Relaxed point defects in BePLi (P4/nmm)

Each is one defect in a periodic cell, named by the atoms that it adds and removes. Nearby atoms may have rearranged, and its site needn't be the most stable one. Unless it was free, the lattice is the bulk crystal's, which may come from another functional.

P in place of one Be atom (Be19Li20P21, charge +3), loosely relaxed in r2SCAN+rVV10:
60
Lattice="3.602 7.2039 -5.9831 3.602 7.2039 5.9831 7.2039 -3.602 -5.9831" pbc="T T T"
Li 9.817 2.569 -9.822
Li 7.966 0.998 -8.125
Li 8.239 4.406 -8.126
P 9.912 2.605 -7.29
P 9.915 6.252 -7.33
P 6.304 6.368 -7.245
Be 9.911 8.084 -6.081
Be 7.989 -0.787 -5.993
Be 6.282 0.959 -5.998
Be 8.102 2.701 -5.979
Be 9.925 4.442 -6
Be 4.371 6.207 -5.969
Be 8.216 6.187 -5.995
Be 11.689 6.281 -5.989
Be 11.704 9.904 -5.98
Be 6.294 4.518 -5.915
P 4.503 0.924 -4.695
P 8.086 0.915 -4.672
P 8.122 4.487 -4.673
P 4.55 8.118 -4.732
P 8.054 8.087 -4.733
P 11.614 8.094 -4.681
P 4.455 4.509 -4.649
Li 6.247 -0.805 -3.876
Li 6.297 2.708 -3.88
Li 9.906 2.692 -3.88
Li 9.96 6.202 -3.876
Li 6.325 6.124 -3.778
Li 9.987 10.034 -3.838
Li 6.276 10.082 -3.778
Li 4.666 0.903 -2.207
Li 8.098 0.898 -2.123
Li 8.108 4.505 -2.123
Li 4.583 4.561 -2.114
Li 4.547 8.07 -2.089
Li 8.058 8.138 -2.087
Li 8.024 11.648 -2.114
P 2.697 2.639 -1.266
P 6.312 2.714 -1.325
P 9.892 2.689 -1.325
P 6.317 6.295 -1.293
P 9.892 6.353 -1.344
P 6.286 9.912 -1.293
P 9.894 10 -1.304
Be 9.899 4.522 -0.096
P 2.701 0.9 -0.001
Be 4.63 2.795 0.013
Be 6.355 4.516 -0.002
Be 4.52 6.278 0.004
Be 8.117 6.324 -0.004
Be 6.303 8.103 -0.008
Be 8.082 9.929 0.005
Be 6.251 11.691 -0.002
Be 2.709 4.486 0.068
P 4.548 4.493 1.333
P 8.194 4.51 1.303
P 4.499 8.079 1.285
Li 6.335 6.353 2.078
Li 6.267 9.853 2.077
Li 4.339 8.097 3.775

Li in place of one P atom (Be20Li21P19, charge -2), relaxed in r2SCAN+rVV10:
60
Lattice="3.602 7.2039 -5.9831 3.602 7.2039 5.9831 7.2039 -3.602 -5.9831" pbc="T T T"
Li 9.987 2.749 -9.839
Li 8.122 0.914 -8.089
Li 8.18 4.494 -8.101
P 6.253 6.375 -7.25
P 9.917 2.758 -7.249
P 9.856 6.324 -7.217
Be 8.346 -0.842 -6.104
Be 4.255 6.274 -6.086
Be 6.34 0.833 -5.975
Be 8.134 2.728 -5.953
Be 6.276 4.552 -5.976
Be 9.889 8.111 -5.953
Be 11.689 9.844 -6.026
Be 9.884 4.524 -5.931
Be 11.685 6.29 -5.931
Be 8.055 6.373 -5.924
P 4.54 0.852 -4.654
P 8.12 0.864 -4.706
P 4.487 4.52 -4.717
P 11.707 8.092 -4.667
Li 4.392 8.17 -4.653
P 8.042 8.178 -4.669
P 8.062 4.544 -4.647
Li 9.838 2.643 -3.936
Li 6.306 2.691 -3.892
Li 6.248 6.408 -3.862
Li 6.199 9.812 -3.852
Li 9.912 9.917 -3.866
Li 6.226 -0.897 -3.782
Li 9.882 6.32 -3.849
Li 8.06 0.738 -2.168
Li 4.543 4.649 -2.177
Li 4.467 0.904 -2.087
Li 8.097 4.501 -2.109
Li 8.085 8.094 -2.116
Li 8.104 11.7 -2.098
Li 4.485 8.117 -1.958
P 9.757 2.52 -1.468
P 2.84 2.862 -1.448
P 6.298 2.698 -1.297
P 9.955 6.216 -1.273
P 6.347 6.292 -1.264
P 6.292 9.841 -1.262
P 9.912 9.897 -1.282
Be 9.849 4.208 -0.152
Be 2.693 1.17 -0.088
Be 4.512 2.758 -0.025
Be 6.304 4.506 0.006
Be 2.727 4.561 -0.031
Be 8.141 6.23 0.035
Be 4.523 6.312 0.04
Be 6.32 8.072 0.041
Be 8.084 9.875 0.024
Be 6.278 11.644 -0.038
P 8.172 4.439 1.294
P 4.508 4.52 1.314
P 4.502 8.099 1.357
Li 6.329 6.275 2.138
Li 6.367 9.95 2.052
Li 4.496 8.097 4.014

Li in place of one P atom (Be20Li21P19, charge -4), loosely relaxed in r2SCAN+rVV10:
60
Lattice="3.602 7.2039 -5.9831 3.602 7.2039 5.9831 7.2039 -3.602 -5.9831" pbc="T T T"
Li 9.929 2.731 -9.84
Li 8.133 4.524 -8.13
Li 8.112 0.82 -8.049
P 6.319 6.321 -7.354
P 9.91 2.743 -7.271
P 9.882 6.323 -7.251
Be 6.332 0.829 -6.019
Be 8.115 2.739 -5.973
Be 9.873 4.528 -5.962
Be 6.273 4.565 -6.019
Be 11.698 6.307 -5.956
Be 8.042 6.389 -5.98
Be 9.927 8.128 -5.986
Be 8.11 -1.019 -5.908
Be 4.476 6.408 -5.913
P 4.54 0.834 -4.691
P 8.079 0.91 -4.708
P 4.518 4.48 -4.716
P 8.061 4.563 -4.692
P 11.745 8.102 -4.694
P 8.119 8.178 -4.716
Li 4.466 8.095 -4.42
Li 9.841 2.649 -3.904
Li 6.295 2.686 -3.916
Li 9.835 6.372 -3.927
Li 6.241 9.838 -3.862
Li 9.902 9.915 -3.901
Li 6.278 -0.94 -3.833
Li 6.297 6.365 -3.841
Li 8.085 0.806 -2.163
Li 4.497 4.617 -2.174
Li 4.409 0.914 -2.071
Li 8.179 4.504 -2.08
Li 8.107 8.082 -2.145
Li 8.101 11.787 -2.07
Li 4.494 8.114 -1.918
P 9.856 2.629 -1.388
P 2.733 2.771 -1.379
P 9.883 6.285 -1.379
P 6.295 2.704 -1.331
P 6.32 6.296 -1.28
P 6.294 9.865 -1.284
P 9.907 9.902 -1.313
Be 4.476 2.732 -0.052
Be 8.115 2.674 -0.061
Be 10.005 4.442 0.04
Be 2.667 4.523 -0.029
Be 6.268 4.491 -0.019
Be 8.155 6.219 -0.005
Be 4.501 6.302 0.021
Be 6.334 8.081 0.015
Be 8.095 9.856 0.008
Be 6.326 11.689 -0.036
Be 2.561 0.941 0.08
P 8.08 4.433 1.255
P 4.46 4.514 1.288
P 4.501 8.104 1.34
Li 6.357 6.239 2.061
Li 6.353 9.952 2.084
Li 4.503 8.102 4.017

Li in place of one P atom (Be20Li21P19, charge -3, atomic moments summing to 0.4 μB), loosely relaxed in r2SCAN+rVV10:
60
Lattice="3.602 7.2039 -5.9831 3.602 7.2039 5.9831 7.2039 -3.602 -5.9831" pbc="T T T"
Li 9.963 2.75 -9.838
Li 8.106 0.858 -8.064
Li 8.129 4.512 -8.11
P 9.91 2.753 -7.261
P 6.285 6.348 -7.307
P 9.866 6.323 -7.24
Be 8.24 -0.94 -5.998
Be 6.333 0.833 -5.994
Be 8.123 2.738 -5.966
Be 9.874 4.527 -5.951
Be 6.269 4.563 -5.997
Be 4.356 6.339 -6.006
Be 8.05 6.381 -5.959
Be 9.91 8.118 -5.972
Be 11.688 6.303 -5.948
P 4.539 0.844 -4.672
P 8.099 0.893 -4.71
P 4.499 4.502 -4.716
P 8.057 4.557 -4.671
P 11.726 8.1 -4.68
P 8.081 8.177 -4.693
Li 4.481 8.103 -4.513
Li 9.832 2.65 -3.919
Li 6.297 2.694 -3.907
Li 9.857 6.344 -3.893
Li 6.229 9.837 -3.857
Li 9.906 9.908 -3.883
Li 6.262 -0.953 -3.827
Li 6.318 6.366 -3.832
Li 8.075 0.773 -2.169
Li 4.514 4.638 -2.175
Li 4.439 0.907 -2.085
Li 8.152 4.505 -2.089
Li 8.085 8.084 -2.128
Li 8.099 11.745 -2.086
Li 4.492 8.107 -1.932
P 9.81 2.585 -1.422
P 2.781 2.815 -1.416
P 6.296 2.702 -1.315
P 6.331 6.291 -1.268
P 9.914 6.257 -1.326
P 6.286 9.854 -1.275
P 9.904 9.903 -1.299
Be 2.643 1.077 -0.017
Be 4.493 2.742 -0.042
Be 8.1 2.662 -0.048
Be 9.943 4.318 -0.038
Be 2.693 4.546 -0.033
Be 6.288 4.496 0
Be 8.144 6.226 0.02
Be 4.504 6.308 0.032
Be 6.326 8.08 0.028
Be 8.077 9.865 0.014
Be 6.297 11.664 -0.037
P 8.119 4.434 1.282
P 4.477 4.514 1.298
P 4.498 8.104 1.345
Li 6.34 6.261 2.094
Li 6.363 9.96 2.066
Li 4.501 8.106 4.003
